Relaxed structures from a DFT study of the aqueous equilibrium [Mo(OH)3(H2O)3]⁺ ⇌ [Mo(OH)4(H2O)2] + H⁺

They can include metastable forms and fragments. Learned potentials proposed many of the starting structures.

A dissolved species (7 H, 1 Mo and 5 O atoms, charge +1, triplet), relaxed in B3LYP-D4 in a continuum of water:
13
pbc="F F F"
Mo -0.183 0.055 -0.03
O 1.962 -0.013 0.111
O -0.076 1.769 -0.844
O -0.3 -0.1 1.86
O -0.235 -1.516 -1.099
O -2.327 0.165 -0.216
H 2.343 -0.759 0.608
H 2.462 0.045 -0.722
H 0.809 2.156 -0.977
H 0.531 -0.168 2.364
H 0.619 -1.941 -1.299
H -2.837 -0.621 0.048
H -2.767 0.929 0.197

A dissolved species (9 H, 1 Mo and 6 O atoms, charge +1, triplet), relaxed in B3LYP-D4 in a continuum of water:
16
pbc="F F F"
Mo 0.013 -0.091 0.438
O -0.141 -1.923 -0.196
O 2.073 -0.014 -0.179
O 0.544 -0.315 2.254
O -2.047 -0.207 1.065
O -0.208 1.837 0.303
O -0.514 0.193 -1.779
H 0.575 -2.277 -0.749
H -0.987 -0.538 -2.209
H 2.224 0.094 -1.135
H 0.479 2.344 -0.159
H -2.55 -0.985 0.764
H 2.638 0.644 0.263
H 1.499 -0.336 2.445
H -0.993 1.006 -2.006
H -2.605 0.569 0.88

A dissolved species (9 H, 1 Mo and 6 O atoms, charge +1, triplet), relaxed in B3LYP-D4 in a continuum of water:
16
pbc="F F F"
Mo 0.216 -0.229 0.373
O -1.525 0.553 -0.915
O -0.133 1.517 1.153
O 1.635 -0.889 1.46
O 1.634 0.608 -1.008
O -0.121 -1.726 -0.82
O -1.186 -1.07 1.782
H 2.54 -0.707 1.151
H -1.809 -0.444 2.191
H -1.592 1.518 -1.007
H -1.604 0.185 -1.81
H -1.719 -1.821 1.466
H 0.208 -1.682 -1.734
H 1.584 0.297 -1.929
H 1.686 1.579 -1.046
H 0.186 2.31 0.693

A dissolved species (9 H, 1 Mo and 6 O atoms, charge +1, triplet), relaxed in B3LYP-D4 in a continuum of water:
16
pbc="F F F"
Mo -0.319 0.266 -0.249
O -1.462 -0.881 -1.676
O -1.452 -0.433 1.168
O 1.181 0.24 -1.486
O 0.812 -1.632 0.393
O -1.274 1.817 -0.809
O 0.812 1.43 1.159
H -2.006 -1.604 -1.316
H -0.966 -1.258 -2.424
H -1.195 -0.288 2.094
H 2.046 0.566 -1.188
H 0.689 -1.918 1.314
H 1.768 -1.647 0.225
H -1.038 2.654 -0.373
H 0.623 1.28 2.103
H 1.781 1.408 1.066

A dissolved species (9 H, 1 Mo and 6 O atoms, charge +1, triplet), relaxed in B3LYP-D4 in a continuum of water:
16
pbc="F F F"
Mo -0.06 0.256 -0.319
O -0.48 1.576 -1.626
O 0.398 1.334 1.235
O -2.158 0.203 0.164
O 0.199 -1.331 1.316
O -0.188 -1.405 -1.326
O 2.024 0.303 -0.852
H 0.526 -2.199 1.026
H 2.647 0.604 -0.168
H -2.624 1.057 0.167
H -0.276 1.438 1.928
H -2.4 -0.246 0.993
H 0.738 -1.072 2.081
H 0.255 1.926 -2.16
H -1 -1.929 -1.231
H 2.397 -0.514 -1.228

A dissolved species (7 H, 1 Mo and 5 O atoms, charge +1, triplet), relaxed in B3LYP-D4 in a continuum of water:
13
pbc="F F F"
Mo 0.021 -0.055 -0.051
O -0.895 -0.564 -1.637
O -1.226 1.687 0.129
O -0.627 -0.588 1.655
O 1.223 -1.825 -0.282
O 1.614 0.975 -0.159
H -1.629 0.001 -1.938
H -1.164 2.361 -0.57
H -1.191 2.165 0.977
H -0.299 -1.438 2
H 1.907 -1.997 0.389
H 0.748 -2.665 -0.412
H 1.518 1.943 -0.101

A dissolved species (9 H, 1 Mo and 6 O atoms, charge +1, triplet), relaxed in B3LYP-D4 in a continuum of water:
16
pbc="F F F"
Mo -0.368 -0.158 -0.276
O -1.268 -0.803 -1.827
O 1.492 -0.091 -1.35
O 0.153 -1.804 0.617
O -2.252 -0.241 0.774
O 0.686 0.621 1.616
O -0.587 1.767 -0.439
H -0.725 -0.93 -2.625
H 2.221 -0.63 -0.995
H 1.863 0.791 -1.528
H 1.077 -2.098 0.559
H -2.315 -0.892 1.495
H -2.584 0.6 1.134
H 1.37 0.049 2.002
H 1.068 1.513 1.567
H 0.17 2.305 -0.725

A dissolved species (9 H, 1 Mo and 6 O atoms, charge +1, singlet), relaxed in B3LYP-D4 in a continuum of water:
16
pbc="F F F"
Mo -0.256 -0.35 -0.701
O 0.155 0.417 1.526
O -0.166 -2.247 0.27
O -0.419 1.746 -1.064
O -2.13 -0.362 -0.028
O -0.241 -0.876 -2.305
O 1.92 -0.14 -0.53
H 0.891 1.036 1.657
H -0.611 0.821 1.964
H 0.608 -2.521 0.791
H -0.957 -2.588 0.722
H 0.306 2.359 -0.856
H -1.253 2.226 -0.924
H -2.608 0.479 -0.113
H 2.332 0.737 -0.455
H 2.428 -0.735 0.046

A dissolved species (7 H, 1 Mo and 5 O atoms, charge +1, singlet), relaxed in B3LYP-D4 in a continuum of water:
13
pbc="F F F"
Mo 0.224 0.427 0.372
O 0.458 1.353 1.755
O -0.836 -1.364 0.735
O -1.608 1.133 -0.388
O 1.067 1.142 -1.267
O 1.952 -0.794 0.336
H -1.782 -1.498 0.55
H -0.42 -2.237 0.843
H -1.709 1.793 -1.096
H -2.464 0.692 -0.258
H 0.517 1.731 -1.808
H 2.658 -0.634 -0.315
H 1.943 -1.744 0.541

A dissolved species with 12 outer waters (33 H, 1 Mo and 18 O atoms, charge +1, triplet), relaxed in B3LYP-D4 in a continuum of water:
52
pbc="F F F"
Mo -1.236 0.465 0.284
O -2.48 -0.605 -1.088
O -2.257 -0.455 1.669
O 0.144 0.742 -1.126
O 0.145 -1.309 0.592
O -2.289 2.015 -0.066
O -0.102 1.484 1.777
H -2.184 -1.546 -1.196
H -2.622 -0.219 -2.006
H -1.93 -0.348 2.583
H 1.08 0.587 -0.885
H 0.11 -1.768 1.478
H 1.091 -1.07 0.431
H -2.043 2.822 0.419
H -0.099 0.988 2.641
H 0.845 1.745 1.588
O 0.351 3.437 -1.836
H 0.215 2.503 -1.552
H 0.5 3.37 -2.807
O 2.441 2.145 1.348
H 2.539 2.915 0.718
H 2.927 2.383 2.152
O -0.112 -2.608 2.91
H 0.509 -3.354 3.093
H -0.971 -3.004 2.633
O 2.584 4.095 -0.479
H 2.465 4.988 -0.121
H 1.762 3.912 -1.012
O -0.08 0.428 -3.764
H 0.344 -0.393 -4.054
H 0.042 0.47 -2.772
O 1.637 -4.656 3.466
H 2.521 -4.322 3.689
H 1.785 -5.243 2.707
O -2.562 -3.179 1.703
H -2.577 -2.191 1.658
H -2.254 -3.431 0.812
O -2.779 0.443 -3.487
H -1.827 0.414 -3.756
H -3.245 -0.139 -4.107
O -1.37 -3.053 -0.936
H -1.01 -3.549 -1.686
H -0.608 -2.598 -0.513
O 0.685 2.935 -4.574
H 1.614 2.951 -4.849
H 0.485 1.984 -4.397
O 2.541 -0.208 0.027
H 2.708 0.61 0.555
H 3.394 -0.512 -0.313
O -0.407 -0.093 3.9
H -0.227 0.058 4.839
H -0.192 -1.039 3.711

A dissolved species with 12 outer waters (33 H, 1 Mo and 18 O atoms, charge +1, triplet), relaxed in B3LYP-D4 in a continuum of water:
52
pbc="F F F"
Mo -0.702 -0.647 -1.385
O -1.674 -1.93 -2.857
O -1.663 -1.671 0.039
O 0.599 -0.307 -2.777
O 0.809 -2.239 -0.91
O -2.042 0.668 -1.766
O 0.258 0.652 -0.023
H -2.324 -2.566 -2.437
H -1.061 -2.462 -3.391
H -1.108 -2.023 0.767
H 1.542 -0.28 -2.515
H 0.799 -2.505 0.043
H 1.731 -1.932 -1.122
H -2.404 1.267 -1.056
H -0.136 0.776 0.896
H 1.235 0.562 0.132
O -3.034 -0.016 1.748
H -3.71 -0.496 2.248
H -2.648 -0.66 1.101
O -1.211 4.196 0.042
H -1.524 5.093 -0.15
H -0.886 3.834 -0.823
O 3.079 -0.995 -1.553
H 3.204 -0.494 -0.718
H 3.947 -1.397 -1.791
O -3.308 -3.305 -1.293
H -2.764 -2.817 -0.617
H -3.095 -4.243 -1.17
O -0.533 3.673 2.639
H 0.361 3.988 2.845
H -0.682 3.914 1.693
O -0.542 3.062 -2.362
H -1.012 2.204 -2.292
H 0.392 2.819 -2.456
O 5.44 -2.183 -2.348
H 5.974 -2.572 -1.637
H 6.043 -1.568 -2.796
O -0.6 0.975 2.441
H -1.533 0.66 2.4
H -0.616 1.956 2.586
O 1.532 -0.591 2.976
H 0.745 0.012 2.947
H 1.833 -0.608 3.897
O 2.824 0.414 0.792
H 2.525 0.052 1.663
H 3.247 1.264 0.986
O -3.212 2.23 0.103
H -3.171 1.583 0.838
H -2.546 2.928 0.282
O 0.365 -2.696 1.706
H 0.426 -3.546 2.165
H 0.831 -2.031 2.27

A dissolved species with 12 outer waters (33 H, 1 Mo and 18 O atoms, charge +1, triplet), relaxed in B3LYP-D4 in a continuum of water:
52
pbc="F F F"
Mo -0.964 0.651 -0.262
O -2.255 -0.321 -1.677
O -2.001 -0.2 1.164
O 0.387 0.672 -1.72
O 0.425 -1.135 0.222
O -1.907 2.243 -0.65
O 0.208 1.663 1.2
H -2.998 -0.912 -1.359
H -1.76 -0.812 -2.385
H -1.667 -0.07 2.07
H 1.324 0.572 -1.451
H 0.36 -1.536 1.131
H 1.364 -0.869 0.089
H -1.544 3.087 -0.269
H 0.261 1.18 2.07
H 1.113 2.011 0.963
O -0.445 -1.444 -3.331
H 0.063 -0.733 -2.876
H -0.341 -2.227 -2.748
O -2.34 -2.906 0.947
H -2.192 -1.93 1.037
H -1.72 -3.18 0.24
O 2.807 0.06 -0.417
H 2.927 0.982 -0.088
H 3.642 -0.202 -0.832
O 0.118 -2.369 2.587
H -0.714 -2.817 2.348
H 0.787 -3.078 2.757
O 0.39 2.877 -3.265
H 0.362 2.026 -2.752
H 0.955 2.696 -4.031
O 2.032 -4.258 3.079
H 2.899 -3.961 2.758
H 1.875 -5.094 2.61
O 1.454 4.375 -1.297
H 1.12 3.882 -2.096
H 1.916 5.158 -1.632
O -0.083 0.22 3.411
H 0.082 -0.744 3.288
H 0.176 0.437 4.318
O -0.419 -3.306 -1.198
H 0.022 -2.569 -0.711
H 0.188 -4.059 -1.134
O -4.216 -1.917 -0.83
H -4.492 -2.546 -1.514
H -3.692 -2.446 -0.183
O -0.848 4.62 0.209
H -0.593 4.553 1.141
H 0.005 4.614 -0.288
O 2.566 2.637 0.446
H 2.273 3.323 -0.21
H 3.089 3.104 1.116

A dissolved species with 12 outer waters (33 H, 1 Mo and 18 O atoms, charge +1, triplet), relaxed in B3LYP-D4 in a continuum of water:
52
pbc="F F F"
Mo -0.201 0.455 0.19
O -1.112 -0.319 -1.558
O -1.321 -0.597 1.41
O 1.371 0.955 -0.918
O 1.023 -1.469 0.378
O -1.266 2.016 -0.006
O 0.769 1.268 1.925
H -2.105 -0.499 -1.526
H -0.68 -1.121 -1.984
H -1.161 -0.502 2.363
H 2.064 1.441 -0.426
H 0.469 -2.296 0.271
H 1.714 -1.536 -0.32
H -1.053 2.814 0.553
H 1.187 0.538 2.464
H 1.509 1.891 1.677
O 2.706 2.76 0.888
H 2.359 3.582 0.463
H 3.533 3.001 1.331
O -3.691 -0.787 -1.365
H -3.616 -1.463 -0.655
H -3.928 0.055 -0.905
O 0.212 -6.094 0.868
H 0.787 -6.045 1.647
H 0.713 -6.626 0.229
O -2.894 -2.575 0.605
H -3.435 -2.944 1.318
H -2.357 -1.84 1.014
O -0.456 -3.624 -0.146
H -0.219 -4.506 0.225
H -1.381 -3.428 0.134
O -0.647 4.284 1.326
H 0.101 4.55 0.739
H -0.236 4.089 2.182
O 0.755 3.103 -2.522
H 0.946 2.264 -2.034
H 1.375 3.109 -3.267
O 1.4 4.736 -0.448
H 1.18 4.242 -1.282
H 1.739 5.602 -0.719
O -3.979 1.691 -0.21
H -3.007 1.85 -0.119
H -4.319 1.692 0.698
O 0.053 -2.461 -2.603
H -0.097 -3.033 -1.816
H 0.985 -2.166 -2.518
O 2.481 -1.244 -1.96
H 3.429 -1.208 -2.153
H 2.195 -0.318 -1.743
O 1.756 -0.961 3.011
H 1.644 -1.341 2.111
H 2.709 -0.981 3.183

A dissolved species with 12 outer waters (33 H, 1 Mo and 18 O atoms, charge +1, singlet), relaxed in B3LYP-D4 in a continuum of water:
52
pbc="F F F"
Mo 0.11 -0.398 -1.705
O -0.414 0.55 0.451
O 0.658 -2.074 -0.498
O -0.573 1.53 -2.305
O -1.813 -1 -1.542
O 0.659 -0.965 -3.201
O 1.962 0.546 -1.056
H 0.072 1.359 0.736
H -1.372 0.782 0.565
H 1.461 -1.898 0.047
H 0.035 -2.569 0.103
H -0.013 2.275 -1.983
H -1.537 1.76 -2.178
H -2.461 -0.348 -1.853
H 1.854 1.533 -0.983
H 2.349 0.18 -0.225
O 2.618 -0.978 1.087
H 1.991 -0.945 1.848
H 3.462 -1.305 1.431
O 0.339 -0.974 2.62
H 0.128 -0.517 3.448
H -0.024 -0.405 1.897
O -0.743 -3.247 1.463
H -0.413 -2.56 2.084
H -0.359 -4.109 1.752
O 0.273 -5.712 2.144
H -0.001 -6.027 3.021
H 1.242 -5.744 2.168
O -4.489 -0.857 1.467
H -3.978 -1.579 1
H -4.436 -1.076 2.409
O 1.333 3.132 -1.207
H 2.154 3.547 -1.568
H 1.255 3.341 -0.253
O 3.877 1.132 -3.074
H 4.734 0.71 -2.903
H 3.272 0.761 -2.397
O -3.063 -2.665 0.087
H -2.327 -2.976 0.659
H -2.599 -2.054 -0.56
O -3.161 1.887 -1.858
H -3.585 2.74 -2.036
H -3.214 1.753 -0.879
O -3.008 1.278 0.791
H -3.583 0.519 1.092
H -3.122 1.978 1.451
O 3.643 3.828 -2.478
H 3.838 2.884 -2.702
H 4.387 4.116 -1.928
O 0.818 2.841 1.475
H 0.205 3.374 2.006
H 1.561 2.647 2.068

A dissolved species with 12 outer waters (33 H, 1 Mo and 18 O atoms, charge +1, singlet), relaxed in B3LYP-D4 in a continuum of water:
52
pbc="F F F"
Mo -0.586 0.077 0.634
O -0.387 1.274 2.567
O -0.988 -1.536 1.934
O -0.319 2.056 -0.198
O -2.516 0.551 0.744
O -0.288 -0.829 -0.792
O 1.628 -0.198 1.107
H 0.53 1.573 2.78
H -0.911 2.111 2.485
H -0.235 -2.172 2.097
H -1.824 -2.078 1.838
H 0.6 2.426 -0.12
H -0.592 2.162 -1.157
H -2.73 1.414 0.354
H 2.17 0.022 0.309
H 1.97 0.413 1.796
O -0.841 2.18 -2.791
H -0.121 1.55 -3.039
H -0.595 3.027 -3.195
O -1.703 3.537 1.801
H -1.27 4.374 2.025
H -1.308 3.265 0.947
O 2.216 2.918 0.116
H 2.502 3.755 -0.28
H 2.674 2.199 -0.386
O 3.048 0.63 -1.088
H 2.49 0.462 -1.889
H 3.942 0.321 -1.299
O -3.216 -2.961 1.651
H -3.878 -2.219 1.633
H -3.42 -3.47 2.45
O 1.1 0.24 -2.934
H 0.604 -0.177 -2.196
H 1.08 -0.446 -3.644
O 2.219 1.972 2.683
H 2.87 2.253 3.343
H 2.368 2.506 1.868
O 0.996 -3.311 2.114
H 1.283 -3.253 1.169
H 1.753 -2.993 2.629
O -1.289 -2.474 -2.865
H -0.997 -1.938 -2.098
H -1.296 -3.387 -2.54
O 1.505 -3.027 -0.583
H 0.928 -2.248 -0.723
H 2.399 -2.706 -0.777
O 0.691 -1.843 -4.686
H -0.012 -2.184 -4.08
H 1.384 -2.52 -4.674
O -4.717 -0.726 1.448
H -3.898 -0.196 1.211
H -5.01 -0.376 2.302

A dissolved species with 12 outer waters (33 H, 1 Mo and 18 O atoms, charge +1, singlet), relaxed in B3LYP-D4 in a continuum of water:
52
pbc="F F F"
Mo -1.234 0.116 -1.98
O -0.171 -0.014 0.171
O -0.404 -1.835 -2.106
O -1.751 2.029 -1.198
O -2.799 -0.661 -0.934
O -1.821 0.267 -3.559
O 0.755 0.867 -2.373
H 0.485 0.688 0.407
H -0.806 -0.051 0.935
H 0.572 -1.875 -2.112
H -0.755 -2.651 -1.622
H -0.969 2.632 -1.095
H -2.296 2.062 -0.361
H -3.385 0.017 -0.565
H 0.949 1.76 -1.995
H 1.503 0.252 -2.206
O 0.634 3.246 -1.117
H 0.954 4.15 -1.348
H 1.084 2.966 -0.288
O -1.284 -3.957 -0.845
H -1.864 -3.559 -0.153
H -0.498 -4.298 -0.353
O 2.466 -1.218 -1.799
H 2.33 -1.635 -0.91
H 3.054 -1.801 -2.302
O 1.766 1.8 0.868
H 2.604 1.477 0.446
H 1.96 1.93 1.808
O -1.931 -0.218 2.206
H -2.309 -1.093 1.96
H -1.564 -0.301 3.117
O -0.902 -0.406 4.758
H -0.139 -1.003 4.809
H -0.564 0.447 5.075
O 1.461 5.757 -1.865
H 2.425 5.854 -1.914
H 1.177 6.46 -1.259
O -3.21 1.895 1.03
H -2.782 1.18 1.562
H -3.244 2.671 1.609
O 1.659 -2.011 0.652
H 0.928 -1.352 0.545
H 2.194 -1.689 1.393
O -2.825 -2.483 0.897
H -3.734 -2.789 1.029
H -2.867 -1.799 0.144
O 1.013 -4.668 0.501
H 0.842 -5.029 1.384
H 1.273 -3.727 0.651
O 3.886 0.91 -0.568
H 3.493 0.149 -1.049
H 4.641 0.539 -0.085

A dissolved species with 12 outer waters (33 H, 1 Mo and 18 O atoms, charge +1, singlet), relaxed in B3LYP-D4 in a continuum of water:
52
pbc="F F F"
Mo -0.196 -0.169 -0.265
O -0.005 0.408 1.966
O -0.42 -2.094 0.519
O 0.004 1.95 -0.4
O -2.177 0.075 0
O -0.038 -0.535 -1.933
O 1.948 -0.326 0.173
H 0.538 -0.195 2.512
H -0.791 0.715 2.481
H 0.347 -2.732 0.544
H -1.27 -2.541 0.793
H 0.923 2.286 -0.292
H -0.623 2.516 0.129
H -2.526 0.937 -0.292
H 2.422 0.536 0.124
H 2.165 -0.751 1.035
O 1.792 -2.789 -2.302
H 1.115 -2.087 -2.237
H 2.627 -2.293 -2.476
O -2.698 -3.194 1.359
H -2.543 -3.746 2.141
H -3.139 -2.376 1.698
O -1.797 3.292 1.045
H -2.019 2.706 1.807
H -1.563 4.153 1.424
O 1.683 -3.688 0.265
H 1.823 -3.397 -0.676
H 2.441 -3.333 0.754
O -2.275 1.418 3.043
H -2.908 0.692 2.816
H -2.406 1.618 3.982
O -3.258 2.538 -1.276
H -2.752 2.987 -0.571
H -2.607 2.305 -1.974
O 4.008 -1.189 -2.821
H 4.547 -1.05 -2.028
H 3.459 -0.374 -2.899
O 2.698 2.162 -0.566
H 2.679 1.89 -1.514
H 3.43 2.788 -0.462
O -3.638 -0.694 1.974
H -4.573 -0.564 1.753
H -3.112 -0.407 1.149
O -1.566 1.57 -3.33
H -1.043 0.854 -2.917
H -0.904 2.204 -3.643
O 2.223 0.925 -2.972
H 1.392 0.463 -2.735
H 2.056 1.347 -3.829
O 2.009 -1.352 2.726
H 1.809 -2.296 2.83
H 2.709 -1.166 3.371
